Relaxed structures: amorphous SiO2/HfO2 with an oxide layer of 75% Y and 25% Ag

Each slab has the added oxide between SiO2 below and HfO2 above. Learned potentials melted, quenched and relaxed it. DFT then relaxed only its middle, for up to 12 steps.

A slab (Ag2Hf24O106Si24Y6), relaxed in r2SCAN:
162
Lattice="10.5 0 0 0 10.5 0 0 0 29" pbc="T T F"
O 3.55 8.438 5.203
O 6.117 7.909 5.264
O 8.722 7.001 5.435
O 0.806 8.001 5.397
O 2.307 5.9 5.644
Si 2.321 7.546 5.825
O 5.354 0.035 5.862
O 6.654 5.325 5.905
Si 4.986 8.916 5.889
Si 7.18 6.887 5.995
O 6.625 2.439 6.266
Si 10.06 7.42 6.301
O 7.717 10.283 6.731
Si 6.469 0.862 6.787
O 0.992 3.598 6.838
Si 6.401 3.985 6.848
Si 1.484 5.181 6.892
O 0.138 6.085 7.062
O 4.889 4.062 7.417
O 2.421 7.739 7.44
O 9.618 8.591 7.353
O 7.299 7.582 7.481
O 4.834 8.659 7.495
Si 8.091 9.01 7.718
O 7.447 4.266 8.047
O 2.571 5.163 8.118
Si 1.266 2.675 8.172
O 0.709 1.144 8.285
Si 3.432 8.661 8.29
O 2.777 10.134 8.282
O 6.251 1.048 8.411
O 2.889 2.609 8.364
Si 3.678 4.028 8.484
Y 9.356 4.777 8.663
O 0.414 3.538 9.237
O 8.235 9.732 9.193
Si 1.5 0.074 9.257
O 0.445 9.344 9.491
Si 7.269 0.998 9.715
O 8.131 2.399 9.784
O 3.531 8.074 9.775
O 4.125 4.102 9.987
O 9.281 7.357 10.015
Si 9.53 9.005 10.189
O 8.511 4.943 10.626
O 1.904 0.632 10.704
O 5.011 6.29 10.968
Si 7.857 3.449 11.088
O 6.994 0.566 11.176
O 6.33 3.851 11.166
Si 3.631 7.173 11.163
Si 4.942 4.692 11.261
Si 8.702 6.479 11.322
O 2.404 6.225 11.524
O 9.258 9.609 11.586
O 7.465 7.15 11.984
Si 1.744 0.997 12.343
O 9.941 6.132 12.302
O 8.511 2.858 12.388
O 3.897 8.208 12.388
O 2.276 2.485 12.585
O 4.328 4.363 12.675
Hf 8.513 0.7 12.873
O 0.232 0.764 12.857
Ag 4.647 2.01 13.08
Y 2.156 4.629 13.056
O 2.83 10.478 13.126
Ag 0.328 9.002 13.53
O 6.673 1.437 13.712
Si 3.608 9.143 13.679
Si 9.494 5.894 13.876
O 7.865 9.688 13.897
Y 6.969 7.708 14.04
O 7.994 5.324 14.072
O 9.332 7.415 14.443
O 5.056 9.281 14.387
O 0.163 4.964 14.464
Y 7.377 3.25 14.672
O 2.593 8.428 14.759
O 9.017 1.813 14.861
O 2.979 4.99 14.989
Y 6.483 0.025 15.517
O 10.371 9.936 15.818
O 6.004 5.538 16.035
O 5.953 2.176 16.069
O 7.389 8.54 16.116
Hf 10.175 1.272 16.37
O 0.793 7.399 16.35
Si 2.247 8.135 16.35
Hf 9.358 8.333 16.364
O 1.593 1.913 16.549
Hf 3.947 5.083 16.599
Y 0.335 5.111 16.674
O 8.857 6.241 16.882
O 7.833 3.942 16.966
Si 7.35 5.505 16.966
O 3.164 6.947 17.041
O 2.542 9.387 17.323
Si 5.277 1.983 17.505
O 8.607 0.856 17.591
O 4.013 3.059 17.64
O 2.147 4.606 17.611
O 4.94 0.421 17.662
O 10.234 3.184 17.912
Hf 1.773 2.503 18.355
O 7.026 6.237 18.367
O 9.545 8.553 18.386
O 6.181 2.628 18.729
O 4.428 5.635 18.675
Hf 8.365 2.952 18.806
O 0.406 6.158 18.837
O 0.484 0.858 18.865
Hf 3.592 9.832 18.991
Hf 2.365 6.31 19.073
O 5.031 8.537 19.222
Hf 9.005 6.618 19.317
Hf 9.405 10.371 19.305
O 3.022 1.342 19.619
Hf 4.635 3.73 19.704
O 8.493 4.685 19.768
Hf 5.784 6.839 19.818
O 2.514 8.191 19.863
O 8.175 1.31 19.98
O 2.662 4.507 20.01
O 7.683 7.99 20.032
O 5.911 4.835 20.48
O 4.067 3.019 21.567
O 9.316 3.017 21.565
O 4.068 6.508 21.566
O 9.316 6.514 21.565
O 4.07 10.009 21.561
O 9.323 10.011 21.565
O 1.537 3.012 21.756
O 6.788 3.014 21.759
O 1.538 6.511 21.756
O 6.789 6.512 21.762
O 1.543 10.012 21.764
O 6.793 10.01 21.754
Hf 2.654 1.264 22.046
Hf 7.906 1.264 22.042
Hf 2.657 4.763 22.048
Hf 7.906 4.763 22.048
Hf 2.657 8.261 22.043
Hf 7.909 8.261 22.047
Hf 5.322 10.009 23.145
Hf 0.068 3.012 23.15
Hf 5.319 3.012 23.152
Hf 0.071 6.511 23.151
Hf 5.32 6.51 23.153
Hf 0.069 10.011 23.152
O 4.023 1.264 23.517
O 9.27 1.266 23.518
O 4.024 4.769 23.526
O 9.275 4.769 23.523
O 4.026 8.262 23.516
O 9.277 8.264 23.523
O 1.213 1.264 23.575
O 6.464 1.259 23.567
O 1.218 4.76 23.573
O 6.468 4.759 23.577
O 1.219 8.259 23.573
O 6.469 8.264 23.574

A slab (Ag2Hf24O106Si24Y6), relaxed in r2SCAN:
162
Lattice="10.5 0 0 0 10.5 0 0 0 29" pbc="T T F"
O 10.174 3.996 5.295
O 0.719 6.55 5.363
O 10.313 9.225 5.455
O 7.575 3.194 5.597
O 9.475 1.37 5.686
O 2.319 4.42 5.673
O 6.128 1.006 5.773
O 4.923 3.544 5.947
Si 0.816 5 5.927
Si 9.132 2.937 6.003
Si 0.765 8.012 6.066
O 2.261 8.677 6.127
O 4.152 6.164 6.215
Si 10.264 0.127 6.34
Si 6.217 2.586 6.274
O 5.412 8.695 6.349
Si 3.755 4.588 6.446
O 3.888 0.28 6.526
O 1.303 0.606 6.556
Si 5.433 10.312 6.667
Si 2.505 10.096 6.929
Si 4.936 7.294 7.092
O 0.504 5.069 7.525
O 6.242 6.45 7.539
O 9.269 3.171 7.607
O 0.287 7.834 7.611
O 9.679 10.195 7.803
O 6.409 2.52 7.899
O 3.454 4.271 8.01
O 8.171 8.088 7.96
O 6.099 10.469 8.15
Si 9.75 4.507 8.393
O 4.032 7.667 8.396
Si 9.619 8.668 8.361
O 8.523 5.543 8.519
Si 7.463 6.754 8.532
O 2.544 9.824 8.521
Si 6.594 1.3 8.96
O 8.104 0.98 9.449
Si 3.265 8.702 9.445
Si 2.913 4.347 9.513
O 1.945 5.596 9.709
O 2.086 3.003 9.918
O 10.082 3.911 9.874
O 9.659 9.155 9.919
O 0.144 1.254 10.05
O 5.629 1.701 10.132
O 7.101 6.786 10.109
Si 9.345 0.271 10.222
O 2.074 8.023 10.329
Si 0.617 2.706 10.533
O 4.332 9.383 10.453
O 4.103 4.498 10.664
Si 1.609 6.595 10.956
O 0.131 6.297 11.483
Si 6.838 7.014 11.72
O 8.963 0.314 11.78
O 3.299 1.002 11.837
Y 4.843 2.5 11.846
Y 9.203 4.712 11.877
O 5.299 6.54 11.938
Si 4.221 10.203 11.871
O 7.005 8.562 12.03
O 0.32 3.105 12.071
Si 4.12 5.476 12.056
O 2.684 6.209 12.145
O 6.975 3.143 12.361
O 5.627 0.327 12.54
O 7.829 6.141 12.67
O 3.708 9.041 12.898
Hf 7.548 10.204 12.911
O 4.337 4.402 13.228
Ag 1.393 3.961 13.704
Si 7.15 2.867 13.914
O 7.872 1.424 14.276
O 8.341 3.858 14.448
Si 3.335 9.215 14.431
O 8.51 9.291 14.411
O 1.771 8.815 14.814
O 5.837 2.823 14.905
O 3.516 0.193 15.043
O 2.404 5.174 15.086
O 3.979 7.947 15.289
Y 8.545 5.857 15.437
Y 4.449 4.54 15.561
O 6.18 9.446 15.64
O 6.269 6.082 15.728
O 0.343 1.278 15.764
Hf 9.211 2.215 15.811
Hf 2.073 6.969 15.784
Si 7.814 9.471 15.827
O 10.491 6.912 15.884
O 10.128 4.069 16.155
Y 5.151 1.036 16.307
Y 1.597 10.275 16.523
O 8.145 0.303 16.732
Hf 5.558 7.634 16.691
O 8.148 8.173 16.773
O 3.912 2.847 17.038
O 3.651 6.272 17.138
O 3.701 10.169 17.515
O 8.566 2.788 17.645
O 1.705 7.948 17.589
O 8.74 5.849 17.669
Hf 10.129 7.493 17.793
O 10.205 9.579 17.918
Hf 10.166 4.168 18.14
O 6.303 9.284 18.33
O 1.192 2.906 18.437
O 5.867 6.864 18.464
O 5.949 1.294 18.584
O 0.78 5.883 18.63
Hf 8.214 9.837 18.707
Hf 3.071 2.873 18.852
Hf 2.747 6.511 18.948
O 6.316 4.291 19.024
Hf 7.301 2.616 19.209
Hf 7.36 5.945 19.214
Hf 4.657 9.982 19.166
O 8.767 7.963 19.509
Ag 1.041 9.948 19.544
O 3.417 4.687 19.593
O 8.649 0.998 19.696
O 3.54 1.117 19.736
O 8.848 4.383 19.74
O 3.652 8.183 19.673
O 2.241 2.82 21.317
O 7.492 2.822 21.321
O 2.233 6.306 21.32
O 7.483 6.306 21.321
O 2.24 9.81 21.319
O 7.492 9.81 21.32
O 4.767 2.815 21.514
O 10.016 2.812 21.511
O 4.759 6.314 21.52
O 10.009 6.308 21.516
O 4.762 9.811 21.515
O 10.016 9.807 21.508
Hf 3.651 1.065 21.803
Hf 8.902 1.059 21.802
Hf 3.646 4.563 21.806
Hf 8.892 4.559 21.807
Hf 3.646 8.062 21.807
Hf 8.897 8.058 21.804
Hf 0.983 2.811 22.899
Hf 6.234 2.814 22.904
Hf 0.978 6.307 22.903
Hf 6.229 6.312 22.907
Hf 0.982 9.807 22.899
Hf 6.232 9.811 22.901
O 2.274 1.063 23.268
O 5.085 1.063 23.329
O 7.525 1.064 23.268
O 10.335 1.057 23.326
O 2.269 4.561 23.277
O 5.078 4.563 23.335
O 7.519 4.563 23.282
O 10.328 4.558 23.333
O 2.27 8.059 23.274
O 5.081 8.066 23.337
O 7.522 8.06 23.272
O 10.331 8.06 23.332

A slab (Ag2Hf24O106Si24Y6), relaxed in r2SCAN:
162
Lattice="10.5 0 0 0 10.5 0 0 0 29" pbc="T T F"
O 3.506 0.895 5.121
O 6.03 0.002 5.249
O 8.492 1.073 5.349
O 0.724 1.404 5.272
O 3.828 8.836 5.561
Si 4.524 10.298 5.785
Si 2.151 1.126 6.004
Si 9.848 1.529 6.129
O 1.508 7.546 6.122
Si 7.138 0.727 6.194
O 4.62 3.964 6.234
O 7.426 4.479 6.178
O 1.972 4.996 6.331
O 9.909 5.659 6.412
O 9.697 3.078 6.535
Si 2.565 8.672 6.605
O 1.912 10.171 6.726
O 6.497 2.115 6.765
Si 6.124 3.7 6.837
Si 0.924 6.165 6.796
O 2.488 2.455 6.9
Si 3.104 3.962 6.901
Si 8.919 4.444 6.884
O 4.598 0.019 7.423
O 9.974 0.565 7.442
O 7.571 10.186 7.378
O 3.237 8.404 8.079
Si 8.942 10.105 8.26
O 6.092 4.233 8.38
O 3.309 4.565 8.366
O 0.801 6.593 8.365
O 8.658 4.427 8.502
O 9.435 8.549 8.495
Si 4.135 9.627 8.707
Si 10.406 7.52 9.343
Si 7.344 4.164 9.382
O 5.462 9.132 9.507
O 8.81 0.188 9.739
O 3.318 0.047 9.787
O 7.545 2.712 10.03
Si 3.284 4.942 9.955
O 0.889 8.58 10.114
O 4.663 5.676 10.313
O 9.719 6.519 10.434
O 7.155 5.292 10.534
O 2.181 6.024 10.533
O 3.038 3.606 10.859
Si 5.862 9.029 11.085
Si 5.898 5.958 11.309
Si 8.625 10.49 11.317
Si 3.365 0.042 11.404
O 6.213 7.526 11.428
Si 7.974 2.814 11.615
O 9.115 3.99 11.627
O 7.111 9.949 11.555
Si 0.769 9.026 11.658
Si 9.512 5.563 11.786
O 4.531 9.525 11.903
O 9.766 9.526 11.949
O 8.815 1.436 12.008
O 1.916 10.128 12.018
Si 1.8 6.282 12.094
O 3.695 1.427 12.171
Si 2.9 2.875 12.304
O 6.598 2.863 12.375
O 0.551 5.323 12.461
O 1.176 7.734 12.536
O 1.418 2.508 12.781
O 5.585 5.438 12.792
O 8.746 6.325 12.934
O 3.068 6.092 13.035
O 3.751 3.644 13.47
Si 4.262 5.194 13.69
Y 6.488 1.814 14.222
Hf 10.479 2.346 14.254
O 8.52 2.734 14.352
O 0.113 0.379 14.637
Y 10.011 6.323 14.697
Y 2.616 0.542 14.793
O 7.504 0.07 15.233
O 10.378 4.157 15.22
O 4.471 5.594 15.208
O 4.716 0.973 15.477
O 1.676 2.407 15.54
O 6.432 3.273 15.756
O 9.765 8.213 15.928
O 2.52 9.367 15.875
O 1.478 6.109 15.963
O 6.539 7.722 16.087
Hf 9.315 10.392 16.125
O 8.515 5.691 16.193
Hf 8.357 3.619 16.3
Y 5.856 9.798 16.459
O 9.403 1.845 16.631
Hf 1.466 4.196 16.561
Hf 5.235 6.456 16.866
Y 1.493 7.985 17.102
Hf 8.355 7.398 17.316
Y 5.226 2.611 17.45
O 3.997 7.837 17.61
O 7.878 9.39 17.675
O 2.89 3.276 17.839
O 0.269 10.014 17.753
O 0.009 4.292 17.896
O 4.919 4.775 17.896
Ag 1.51 1.409 17.952
O 7.29 3.49 18.116
O 5.912 0.625 18.237
O 6.874 6.475 18.321
O 10.07 7.223 18.58
O 2.175 6.206 18.969
Ag 9.563 2.478 19.095
Hf 3.41 4.589 19.5
Hf 6.675 4.862 19.496
O 8.855 0.555 19.645
Hf 0.1 5.366 19.586
Hf 3.658 7.791 19.631
Hf 10.226 9.474 19.601
Hf 7.077 10.122 19.556
O 4.729 6.195 19.937
O 8.711 4.668 19.959
O 1.696 8.757 19.969
O 5.258 8.94 20.034
O 5.141 3.512 20.061
O 1.55 3.915 20.124
O 8.487 8.633 20.131
O 3.387 4.928 21.711
O 6.891 4.927 21.707
O 10.402 4.928 21.711
O 3.396 10.177 21.719
O 6.899 10.178 21.721
O 10.4 10.179 21.715
O 3.398 2.401 21.912
O 6.903 2.402 21.909
O 10.401 2.401 21.914
O 3.394 7.652 21.913
O 6.896 7.652 21.904
O 10.395 7.653 21.907
Hf 1.649 3.519 22.2
Hf 5.149 3.517 22.193
Hf 8.652 3.516 22.196
Hf 1.645 8.769 22.2
Hf 5.146 8.769 22.203
Hf 8.647 8.769 22.199
Hf 3.4 0.932 23.303
Hf 6.901 0.934 23.303
Hf 10.401 0.93 23.303
Hf 3.392 6.179 23.297
Hf 6.894 6.182 23.292
Hf 10.395 6.183 23.296
O 1.651 2.081 23.73
O 5.152 2.081 23.722
O 8.65 2.082 23.73
O 1.645 4.889 23.673
O 5.142 4.888 23.662
O 8.645 4.891 23.663
O 1.641 7.332 23.726
O 5.147 7.329 23.725
O 8.642 7.331 23.724
O 1.647 10.138 23.675
O 5.149 10.139 23.676
O 8.654 10.139 23.673

A slab (Ag2Hf24O106Si24Y6), relaxed in r2SCAN:
162
Lattice="10.5 0 0 0 10.5 0 0 0 29" pbc="T T F"
O 4.682 3.587 5.335
O 3.889 1.062 5.419
O 7.399 4.626 5.447
O 5.248 6.187 5.412
O 4.439 8.883 5.509
O 2.062 2.992 5.772
Si 5.783 4.693 5.83
O 0.279 1.008 5.851
O 9.86 3.636 6.023
Si 3.622 2.554 6.058
O 8.658 9.953 6.108
O 9.553 6.292 6.181
Si 5.192 7.603 6.207
Si 4.602 10.347 6.216
Si 0.587 2.57 6.343
Si 8.778 4.847 6.347
O 6.201 0.14 6.384
O 6.732 8.081 6.484
O 0.325 8.695 6.618
Si 10.162 10.208 6.649
Si 7.301 9.563 6.886
Si 10.303 7.266 7.272
O 5.727 4.439 7.423
O 4.367 7.405 7.577
O 3.867 2.398 7.677
O 4.069 10.345 7.761
O 8.222 4.952 7.894
O 1.017 6.368 7.888
O 0.714 2.523 7.959
O 10.142 0.188 8.203
O 9.318 7.638 8.517
O 7.586 9.566 8.489
Si 6.739 4.906 8.58
Si 4.22 1.172 8.703
O 5.866 1.381 9.009
Si 10.347 1.604 8.97
O 8.712 2.012 9.026
Si 4.479 6.776 9.051
O 5.979 6.157 9.25
O 3.131 5.878 9.346
Si 1.523 6.21 9.44
Si 8.577 8.726 9.49
Si 7.176 2.144 9.619
O 6.787 3.722 9.634
O 3.552 0.991 10.108
O 1.209 7.582 10.189
O 4.479 7.943 10.194
O 0.692 5.11 10.337
O 9.777 9.441 10.299
O 0.576 1.744 10.38
O 7.665 8.198 10.749
O 1.755 9.868 10.941
Si 0.567 8.788 11.053
O 7.297 1.861 11.206
Si 3.049 0.152 11.392
O 8.962 4.049 11.441
Si 10.45 4.576 11.687
Si 4.384 8.03 11.814
Si 0.966 1.831 11.964
O 4.103 9.647 12.095
Si 7.751 3.123 12.158
O 2.56 1.423 12.298
O 0.969 3.445 12.292
O 6.471 4.096 12.439
O 3.394 6.95 12.419
Si 7.433 8.119 12.353
O 0.141 8.428 12.531
O 5.832 7.742 12.578
O 0.037 0.933 12.837
Ag 4.573 2.915 12.771
O 8.103 6.733 12.934
O 0.028 5.649 12.972
O 8.386 2.439 13.433
O 7.757 9.279 13.425
Y 2.437 5.578 13.738
Si 9.303 6.258 13.967
Y 10.056 9.791 14.065
Y 6.333 5.487 14.161
O 2.981 3.526 14.476
O 8.56 5.019 14.71
O 1.508 10.013 14.944
Ag 1.298 2.384 14.988
O 9.772 7.397 15.002
O 6.091 3.461 15.095
O 4.321 5.62 15.13
Y 6.294 9.354 15.281
Y 8.211 2.804 15.417
O 1.916 6.742 15.37
O 4.223 8.642 15.484
O 4.09 1.254 15.776
O 10.091 1.528 15.847
O 6.803 7.185 15.845
O 7.206 0.82 15.866
Hf 4.323 3.235 15.953
Hf 2.95 10.143 16.117
Hf 3.626 6.928 16.512
Y 0.356 6.784 16.918
O 5.784 4.708 17.333
O 2.509 8.46 17.443
O 5.821 9.779 17.471
O 8.945 5.482 17.572
Hf 6.983 6.289 17.593
O 1.774 0.392 17.718
O 2.149 5.742 17.662
O 8.959 10.226 17.675
Hf 10.41 1.246 17.753
Hf 7.09 0.851 17.858
O 3.518 3.339 17.877
O 8.543 2.428 18.021
O 5.032 7.189 18.137
O 0.474 3.002 18.55
O 5.786 2.071 18.636
O 0.184 8.061 18.71
O 7.475 7.753 18.934
Hf 2.068 4.302 18.977
Hf 5.332 3.885 19.096
Hf 9.152 4.137 19.068
Hf 1.857 9.38 19.085
Hf 5.538 8.837 19.165
Hf 9.017 9.011 19.248
O 7.209 4.874 19.565
O 3.782 9.839 19.614
O 0.249 5.206 19.694
O 7.217 10.24 19.676
O 0.144 10.475 19.675
O 3.78 5.038 19.771
O 1.99 3.846 21.306
O 5.489 3.845 21.305
O 8.984 3.847 21.308
O 2 9.096 21.302
O 5.501 9.095 21.306
O 8.995 9.098 21.302
O 1.993 1.125 21.495
O 5.494 1.124 21.503
O 8.993 1.128 21.499
O 1.994 6.374 21.5
O 5.496 6.375 21.502
O 8.995 6.375 21.501
Hf 0.243 0.013 21.781
Hf 3.743 0.011 21.785
Hf 7.244 0.011 21.789
Hf 0.243 5.261 21.788
Hf 3.744 5.262 21.786
Hf 7.243 5.26 21.79
Hf 1.99 2.597 22.889
Hf 5.49 2.599 22.891
Hf 8.99 2.597 22.892
Hf 1.997 7.849 22.887
Hf 5.498 7.848 22.892
Hf 8.997 7.848 22.889
O 0.242 1.45 23.312
O 3.738 1.453 23.311
O 7.242 1.451 23.317
O 0.236 3.893 23.262
O 3.739 3.896 23.263
O 7.234 3.893 23.266
O 0.247 6.702 23.316
O 3.745 6.705 23.311
O 7.248 6.701 23.317
O 0.246 9.144 23.255
O 3.748 9.147 23.263
O 7.249 9.144 23.265

A slab (Ag2Hf24O106Si24Y6), relaxed in r2SCAN:
162
Lattice="10.5 0 0 0 10.5 0 0 0 29" pbc="T T F"
O 6.951 3.549 5.284
O 6.337 0.711 5.353
O 8.089 6.135 5.609
O 4.456 2.57 5.654
O 9.718 8.455 5.666
Si 6.037 2.273 5.795
O 7.079 8.586 5.835
O 1.895 8.942 5.818
O 0.237 0.528 5.96
Si 8.378 7.651 6.201
O 2.039 2.406 6.291
Si 7.242 4.876 6.256
O 3.613 6.975 6.345
Si 0.393 9.435 6.259
O 4.548 9.423 6.325
Si 6.135 9.835 6.275
O 5.799 5.492 6.649
Si 3.227 8.515 6.673
O 9.952 2.892 6.782
Si 0.662 1.818 6.867
Si 3.451 2.865 6.91
O 3.433 4.455 7.192
Si 4.321 5.8 7.215
O 6.229 2.314 7.393
O 8.01 4.345 7.6
O 8.595 7.397 7.789
O 6.647 10.227 7.772
O 0.296 9.447 7.872
Si 8.977 3.139 8.064
O 2.76 8.645 8.247
O 3.767 2.085 8.327
Si 6.831 1.205 8.393
O 0.946 1.65 8.477
O 8.358 1.677 8.495
O 4.397 6.359 8.712
Si 1.286 8.733 8.934
O 0.512 7.299 9.111
Si 9.373 7.411 9.26
O 9.778 3.442 9.424
Ag 6.532 8.762 9.408
O 5.922 1.366 9.709
Si 4.293 1.641 9.817
Si 0.238 2.177 9.839
O 9.139 8.904 9.966
O 9.013 6.158 10.172
O 2.783 5.223 10.317
Si 4.26 5.988 10.331
O 1.153 9.502 10.339
O 3.69 0.385 10.6
O 9.962 0.98 10.565
O 3.933 2.954 10.704
O 1.328 2.877 10.754
Si 10.139 9.886 10.858
O 5.405 5.067 11.012
O 6.755 7.485 11.038
Si 2.578 3.803 11.051
O 4.181 7.303 11.295
Ag 0.269 6.349 11.623
Y 7.583 5.503 11.718
Si 5.544 7.913 12.02
O 5.4 9.503 12.056
Si 4.145 0.061 12.228
O 9.89 9.682 12.393
O 2.612 3.996 12.636
O 4.809 1.417 12.785
Y 4.997 3.529 12.842
O 7.161 3.614 12.81
O 2.983 9.867 13.046
O 1.619 6.471 13.225
O 8.577 6.557 13.356
O 6.032 7.255 13.463
Si 2.104 5.077 13.866
O 7.853 9.118 13.958
Si 9.37 9.75 13.959
Si 7.536 7.521 14.19
O 9.307 0.805 14.448
O 3.655 5.106 14.492
Y 7.457 2.323 14.572
O 0.819 4.401 14.591
O 10.37 8.719 14.693
Y 2.061 8.968 14.813
O 5.391 3.289 15.023
Y 10.233 6.351 15.267
Y 0.621 2.112 15.675
Si 4.11 4.035 15.698
O 7.807 7.103 15.699
O 1.893 0.34 15.814
O 8.6 3.497 15.761
O 1.848 7.015 15.821
O 2.741 3.2 15.914
O 4.369 4.707 17.151
O 9.642 5.878 17.28
O 3.759 8.878 17.319
O 9.273 1.569 17.471
O 6.722 1.747 17.482
O 9.112 8.894 17.595
O 3.875 1.755 17.721
O 1.319 1.976 17.703
Hf 7.96 3.43 17.701
O 6.987 5.25 17.702
Hf 2.477 7.218 17.729
O 1.294 8.884 17.682
O 6.62 8.871 17.651
Hf 2.636 0.086 17.842
O 1.716 5.256 17.833
Hf 7.956 7.138 17.845
Hf 7.955 0.02 18.047
Hf 2.731 3.489 18.091
O 4.172 6.866 18.886
O 9.428 3.664 19.025
Hf 5.185 8.718 19.019
Hf 5.305 1.755 19.129
Hf 5.447 5.228 19.067
Hf 0.099 5.404 19.088
Hf 10.475 1.81 19.19
Hf 10.447 8.822 19.174
O 4.143 10.435 19.328
O 9.322 7.071 19.424
O 1.383 0.142 19.538
O 9.319 0.071 19.533
O 6.696 3.443 19.513
O 4.183 3.605 19.476
O 6.614 7.046 19.541
O 1.38 7.129 19.543
O 6.651 0.115 19.594
O 1.358 3.519 19.661
O 0.24 1.81 21.243
O 5.488 1.811 21.25
O 0.24 5.311 21.244
O 0.24 8.81 21.245
O 5.49 8.809 21.249
O 5.489 5.31 21.25
O 2.767 1.805 21.445
O 8.015 1.805 21.445
O 2.767 5.306 21.443
O 8.016 5.306 21.444
O 2.768 8.806 21.441
O 8.018 8.805 21.445
Hf 1.655 0.055 21.729
Hf 6.904 0.054 21.734
Hf 1.654 3.555 21.728
Hf 6.903 3.556 21.734
Hf 1.654 7.055 21.727
Hf 6.903 7.055 21.734
Hf 4.24 1.804 22.834
Hf 9.492 1.805 22.829
Hf 4.239 5.305 22.834
Hf 9.491 5.305 22.83
Hf 4.239 8.804 22.832
Hf 9.492 8.803 22.831
O 0.287 0.059 23.201
O 5.535 0.057 23.206
O 0.287 3.557 23.2
O 5.535 3.557 23.208
O 0.287 7.058 23.202
O 5.535 7.058 23.207
O 3.095 0.055 23.256
O 8.347 0.055 23.257
O 3.094 3.556 23.256
O 8.347 3.556 23.256
O 3.094 7.055 23.255
O 8.346 7.054 23.258

A slab (Ag2Hf24O106Si24Y6), relaxed in r2SCAN:
162
Lattice="10.5 0 0 0 10.5 0 0 0 29" pbc="T T F"
O 7.549 8.555 5.496
O 10.416 8.448 5.633
O 9.002 6.321 5.677
O 5.518 10.246 5.84
O 6.22 2.295 6.028
Si 8.935 7.883 6.037
O 3.552 1.296 6.138
O 8.865 1.651 6.221
O 2.268 9.375 6.249
O 2.024 6.709 6.29
O 0.997 1.225 6.366
O 0.493 4.634 6.436
Si 5.123 1.172 6.518
O 8.237 4.099 6.487
Si 1.264 8.144 6.537
Si 6.49 9.203 6.575
Si 7.66 2.62 6.74
Si 9.44 5.14 6.706
Si 2.34 0.419 6.772
Si 10.136 1.412 7.191
Si 1.809 5.321 7.156
O 5.609 8.139 7.431
O 3.163 4.462 7.458
O 8.773 8.165 7.646
O 7.305 10.165 7.623
O 9.89 0.076 8.069
O 0.75 8.021 8.086
O 5.156 1.197 8.156
O 10.246 2.674 8.22
O 9.471 5.821 8.183
O 7.465 2.416 8.344
Si 8.641 9.618 8.348
O 2.434 0.303 8.382
O 1.423 5.681 8.709
O 5.323 3.706 8.856
Si 4.047 4.688 8.851
O 4.529 6.225 8.862
Si 0.167 6.698 8.882
Si 5.025 7.752 8.906
Si 6.013 2.256 9.053
O 3.753 8.69 9.323
Si 2.867 9.986 9.689
Si 9.979 2.615 9.886
O 8.216 9.707 9.923
O 6.226 7.896 9.986
O 9.35 1.202 10.348
O 1.039 2.861 10.294
O 3.328 4.294 10.29
O 10.373 7.282 10.333
O 6.503 1.536 10.402
O 1.473 9.575 10.423
O 3.725 0.464 10.677
Si 7.796 0.569 10.884
O 9.096 3.57 10.909
Si 1.03 8.16 11.106
Si 2.124 3.603 11.194
O 2.319 7.294 11.289
Si 6.594 8.257 11.54
O 6.733 9.902 11.82
O 8.081 7.793 12.094
Si 3.631 1.011 12.192
O 2.666 2.347 12.175
O 1.694 4.718 12.243
O 8.068 1.39 12.396
Y 3.698 6.194 12.4
O 5.447 7.563 12.417
O 0.212 8.656 12.444
Ag 0.259 0.667 12.532
Si 8.756 2.978 12.457
O 4.953 1.425 12.995
O 2.818 10.314 13.025
O 7.574 3.824 13.139
Si 9.246 8.271 13.102
O 10.161 2.821 13.288
O 3.838 4.496 13.813
O 2.895 7.597 13.91
O 8.97 9.684 13.924
Y 6.613 0.148 13.956
O 9.63 7.055 14.086
Si 3.163 9.15 14.146
Y 5.655 3.513 14.163
Y 1.632 3.667 14.208
Ag 8.045 5.843 14.722
O 4.596 9.672 14.731
Y 1.023 7.275 15.154
O 2.187 9.488 15.423
O 5.274 1.831 15.616
O 7.199 9.065 15.606
O 2.147 1.956 15.664
O 6.46 4.865 15.687
O 1.199 5.233 15.685
O 7.794 1.225 15.818
Hf 3.641 0.672 15.88
Hf 8.933 9.993 15.986
O 10.236 8.526 16.489
O 5.096 0.143 17.447
O 10.441 0.475 17.365
Hf 6.569 1.655 17.406
O 1.868 7.203 17.411
O 0.062 3.567 17.503
O 5.12 6.942 17.534
Y 6.247 8.773 17.465
O 2.572 0.249 17.605
O 2.689 3.66 17.588
Hf 6.302 5.247 17.591
O 5.53 3.419 17.729
Hf 1.417 2.045 17.781
Hf 1.402 5.232 17.793
Hf 1.234 9.113 17.803
O 7.918 10.07 17.965
O 8.08 5.114 18.318
O 8.133 2.115 18.663
Hf 9.34 0.386 19.14
Hf 9.329 3.808 19.079
Hf 3.961 0.152 19.229
Hf 4.04 3.589 19.163
O 2.887 5.434 19.238
Hf 3.908 7.136 19.185
O 2.822 8.855 19.2
O 2.808 1.916 19.365
O 0.096 9.252 19.418
O 0.224 5.242 19.481
O 5.37 1.739 19.555
O 0.129 1.949 19.558
O 5.37 5.34 19.564
O 5.345 8.906 19.557
O 4.197 0.156 21.229
O 9.447 0.154 21.221
O 4.192 3.659 21.231
O 9.444 3.662 21.221
O 4.193 7.156 21.231
O 9.444 7.155 21.221
O 1.474 0.151 21.42
O 6.722 0.153 21.422
O 1.472 3.651 21.423
O 6.719 3.655 21.426
O 1.472 7.15 21.425
O 6.721 7.154 21.427
Hf 0.362 1.9 21.705
Hf 5.609 1.903 21.715
Hf 0.358 5.401 21.708
Hf 5.607 5.405 21.716
Hf 0.361 8.9 21.706
Hf 5.61 8.904 21.714
Hf 2.944 0.15 22.812
Hf 8.198 0.152 22.807
Hf 2.942 3.65 22.815
Hf 8.197 3.654 22.809
Hf 2.944 7.15 22.815
Hf 8.198 7.152 22.81
O 1.797 1.899 23.236
O 4.24 1.904 23.186
O 7.052 1.903 23.236
O 9.492 1.906 23.175
O 1.796 5.398 23.238
O 4.237 5.405 23.189
O 7.05 5.404 23.239
O 9.49 5.406 23.182
O 1.797 8.902 23.237
O 4.239 8.903 23.186
O 7.051 8.905 23.237
O 9.492 8.902 23.177
